Relaxed crystal structures

La2Os2I (P63/mmc), relaxed in r2SCAN+rVV10:
{"group": "P6_3/mmc", "cell": {"a": 4.296, "c": 17.882}, "sites": [["La", "4f", "1/3", "2/3", 0.1397], ["Os", "2b", 0, 0, 0.25], ["Os", "2d", "1/3", "2/3", 0.75], ["I", "2a", 0, 0, 0]]}

LaOs (P63/mmc), relaxed in r2SCAN+rVV10:
{"group": "P6_3/mmc", "cell": {"a": 4.285, "c": 13.442}, "sites": [["La", "4f", "1/3", "2/3", 0.1046], ["Os", "2b", 0, 0, 0.25], ["Os", "2d", "1/3", "2/3", 0.75]]}

La2Os2S (P63/mmc), relaxed in r2SCAN+rVV10:
{"group": "P6_3/mmc", "cell": {"a": 4.209, "c": 16.102}, "sites": [["La", "4f", "1/3", "2/3", 0.1148], ["Os", "2b", 0, 0, 0.25], ["Os", "2d", "1/3", "2/3", 0.75], ["S", "2a", 0, 0, 0]]}

Ca2LaN2 (P63/mmc), relaxed in r2SCAN+rVV10:
{"group": "P6_3/mmc", "cell": {"a": 3.659, "c": 19.181}, "sites": [["La", "2a", 0, 0, 0], ["N", "4f", "1/3", "2/3", 0.0807], ["Ca", "4f", "2/3", "1/3", 0.1448]]}

Ba2LaN2 (P63/mmc), relaxed in r2SCAN+rVV10:
{"group": "P6_3/mmc", "cell": {"a": 3.831, "c": 21.368}, "sites": [["La", "2a", 0, 0, 0], ["N", "4f", "1/3", "2/3", 0.0699], ["Ba", "4f", "2/3", "1/3", 0.1415]]}

La2Ru2I (P63/mmc), relaxed in r2SCAN+rVV10:
{"group": "P6_3/mmc", "cell": {"a": 4.328, "c": 17.693}, "sites": [["La", "4f", "1/3", "2/3", 0.1439], ["Ru", "2b", 0, 0, 0.25], ["Ru", "2d", "1/3", "2/3", 0.75], ["I", "2a", 0, 0, 0]]}

La2NS (P63/mmc), relaxed in r2SCAN+rVV10:
{"group": "P6_3/mmc", "cell": {"a": 3.848, "c": 13.61}, "sites": [["La", "4f", "1/3", "2/3", 0.104], ["S", "2d", "1/3", "2/3", 0.75], ["N", "2a", 0, 0, 0]]}

Sr2LaN2 (P63/mmc), relaxed in r2SCAN+rVV10:
{"group": "P6_3/mmc", "cell": {"a": 3.776, "c": 20.202}, "sites": [["La", "2a", 0, 0, 0], ["N", "4f", "1/3", "2/3", 0.0747], ["Sr", "4f", "2/3", "1/3", 0.1431]]}
